Relaxed surfaces of W22N23 (Cmmm)

Miller indices refer to the conventional cell with roughly a = 4.1 Å, b = 61.7 Å, c = 4.1 Å. A slab's termination, or an adsorbate's site, needn't be the most stable one. Unless it was free, the lattice is the bulk crystal's, which may come from another functional.

A (010) slab (23 N and 22 W atoms), relaxed in r2SCAN:
45
Lattice="4.0832 0 0 0 4.1082 0 0 0 43.5695" pbc="T T F"
N 2.042 0 7.412
N 0 2.054 7.413
W 0 0 7.523
W 2.042 0 9.381
W 0 2.054 9.376
N 2.042 2.054 9.519
N 2.042 0 11.541
N 0 2.054 11.542
W 0 0 11.554
W 2.042 0 13.557
W 0 2.054 13.554
N 2.042 2.054 13.595
W 0 0 15.636
N 2.042 0 15.636
N 0 2.054 15.637
W 2.042 0 17.676
W 0 2.054 17.676
N 2.042 2.054 17.685
W 0 0 19.735
N 2.042 0 19.734
N 0 2.054 19.734
W 2.042 0 21.785
W 0 2.054 21.785
N 2.042 2.054 21.785
W 0 0 23.834
N 2.042 0 23.835
N 0 2.054 23.835
W 2.042 0 25.893
W 0 2.054 25.893
N 2.042 2.054 25.885
W 0 0 27.934
N 2.042 0 27.933
N 0 2.054 27.933
W 2.042 0 30.013
W 0 2.054 30.015
N 2.042 2.054 29.975
W 0 0 32.016
N 2.042 0 32.028
N 0 2.054 32.027
N 2.042 2.054 34.05
W 2.042 0 34.188
W 0 2.054 34.194
W 0 0 36.046
N 2.042 0 36.158
N 0 2.054 36.156

A (010) slab with O added as an adsorbate (46 N, 1 O and 44 W atoms), relaxed in r2SCAN with the first 78 atoms held:
91
Lattice="4.0832 4.1082 0 -4.0832 4.1082 0 0 0 43.5695" pbc="T T F"
N 0 2.054 6.163
N -2.042 4.108 6.162
N 2.042 4.108 6.162
N 0 6.162 6.163
W 0 0 6.273
W 0 4.108 6.273
W 0 2.054 8.126
W -2.042 4.108 8.131
W 2.042 4.108 8.131
W 0 6.162 8.126
N -2.042 2.054 8.269
N 2.042 2.054 8.269
W 0 0 10.304
N 0 2.054 10.292
N -2.042 4.108 10.291
W 0 4.108 10.304
N 2.042 4.108 10.291
N 0 6.162 10.292
N -2.042 2.054 12.345
W 0 2.054 12.304
N 2.042 2.054 12.345
W -2.042 4.108 12.307
W 2.042 4.108 12.307
W 0 6.162 12.304
W 0 0 14.386
N 0 2.054 14.387
N -2.042 4.108 14.386
W 0 4.108 14.386
N 2.042 4.108 14.386
N 0 6.162 14.387
N -2.042 2.054 16.435
W 0 2.054 16.426
N 2.042 2.054 16.435
W -2.042 4.108 16.426
W 2.042 4.108 16.426
W 0 6.162 16.426
W 0 0 18.485
N 0 2.054 18.484
N -2.042 4.108 18.484
W 0 4.108 18.485
N 2.042 4.108 18.484
N 0 6.162 18.484
N -2.042 2.054 20.535
W 0 2.054 20.535
N 2.042 2.054 20.535
W -2.042 4.108 20.535
W 2.042 4.108 20.535
W 0 6.162 20.535
W 0 0 22.584
N 0 2.054 22.585
N -2.042 4.108 22.585
W 0 4.108 22.584
N 2.042 4.108 22.585
N 0 6.162 22.585
N -2.042 2.054 24.635
W 0 2.054 24.643
N 2.042 2.054 24.635
W -2.042 4.108 24.643
W 2.042 4.108 24.643
W 0 6.162 24.643
W 0 0 26.684
N 0 2.054 26.683
N -2.042 4.108 26.683
W 0 4.108 26.684
N 2.042 4.108 26.683
N 0 6.162 26.683
N -2.042 2.054 28.725
N 2.042 2.054 28.725
W 0 2.054 28.765
W -2.042 4.108 28.763
W 2.042 4.108 28.763
W 0 6.162 28.765
W 0 0 30.766
N 0 2.054 30.777
N -2.042 4.108 30.778
W 0 4.108 30.766
N 2.042 4.108 30.778
N 0 6.162 30.777
N -2.042 6.16 32.831
N 2.042 6.16 32.831
W 0 2.13 32.912
W -1.975 4.107 32.907
W 1.975 4.107 32.907
W 0 6.084 32.91
W 0 4.115 34.82
N 0 2.009 34.856
N -2.086 4.107 34.854
N 2.086 4.107 34.854
N 0 6.202 34.857
W 0 0.004 35.37
O 0 0.005 37.061

A (010) slab (46 N and 44 W atoms), relaxed in r2SCAN with the first 78 atoms held:
90
Lattice="4.0832 4.1082 0 -4.0832 4.1082 0 0 0 43.5695" pbc="T T F"
N 0 2.054 6.163
N -2.042 4.108 6.162
N 2.042 4.108 6.162
N 0 6.162 6.163
W 0 0 6.273
W 0 4.108 6.273
W 0 2.054 8.126
W -2.042 4.108 8.131
W 2.042 4.108 8.131
W 0 6.162 8.126
N -2.042 2.054 8.269
N 2.042 2.054 8.269
W 0 0 10.304
N 0 2.054 10.292
N -2.042 4.108 10.291
W 0 4.108 10.304
N 2.042 4.108 10.291
N 0 6.162 10.292
N -2.042 2.054 12.345
W 0 2.054 12.304
N 2.042 2.054 12.345
W -2.042 4.108 12.307
W 2.042 4.108 12.307
W 0 6.162 12.304
W 0 0 14.386
N 0 2.054 14.387
N -2.042 4.108 14.386
W 0 4.108 14.386
N 2.042 4.108 14.386
N 0 6.162 14.387
N -2.042 2.054 16.435
W 0 2.054 16.426
N 2.042 2.054 16.435
W -2.042 4.108 16.426
W 2.042 4.108 16.426
W 0 6.162 16.426
W 0 0 18.485
N 0 2.054 18.484
N -2.042 4.108 18.484
W 0 4.108 18.485
N 2.042 4.108 18.484
N 0 6.162 18.484
N -2.042 2.054 20.535
W 0 2.054 20.535
N 2.042 2.054 20.535
W -2.042 4.108 20.535
W 2.042 4.108 20.535
W 0 6.162 20.535
W 0 0 22.584
N 0 2.054 22.585
N -2.042 4.108 22.585
W 0 4.108 22.584
N 2.042 4.108 22.585
N 0 6.162 22.585
N -2.042 2.054 24.635
W 0 2.054 24.643
N 2.042 2.054 24.635
W -2.042 4.108 24.643
W 2.042 4.108 24.643
W 0 6.162 24.643
W 0 0 26.684
N 0 2.054 26.683
N -2.042 4.108 26.683
W 0 4.108 26.684
N 2.042 4.108 26.683
N 0 6.162 26.683
N -2.042 2.054 28.725
N 2.042 2.054 28.725
W 0 2.054 28.765
W -2.042 4.108 28.763
W 2.042 4.108 28.763
W 0 6.162 28.765
W 0 0 30.766
N 0 2.054 30.777
N -2.042 4.108 30.778
W 0 4.108 30.766
N 2.042 4.108 30.778
N 0 6.162 30.777
N -2.041 6.16 32.8
N 2.041 6.16 32.8
W 0 2.051 32.944
W -2.042 4.106 32.938
W 2.042 4.106 32.938
W 0 6.159 32.943
W 0 0 34.797
W 0 4.109 34.797
N 0 2.05 34.906
N -2.042 4.104 34.908
N 2.042 4.104 34.908
N 0 6.158 34.907
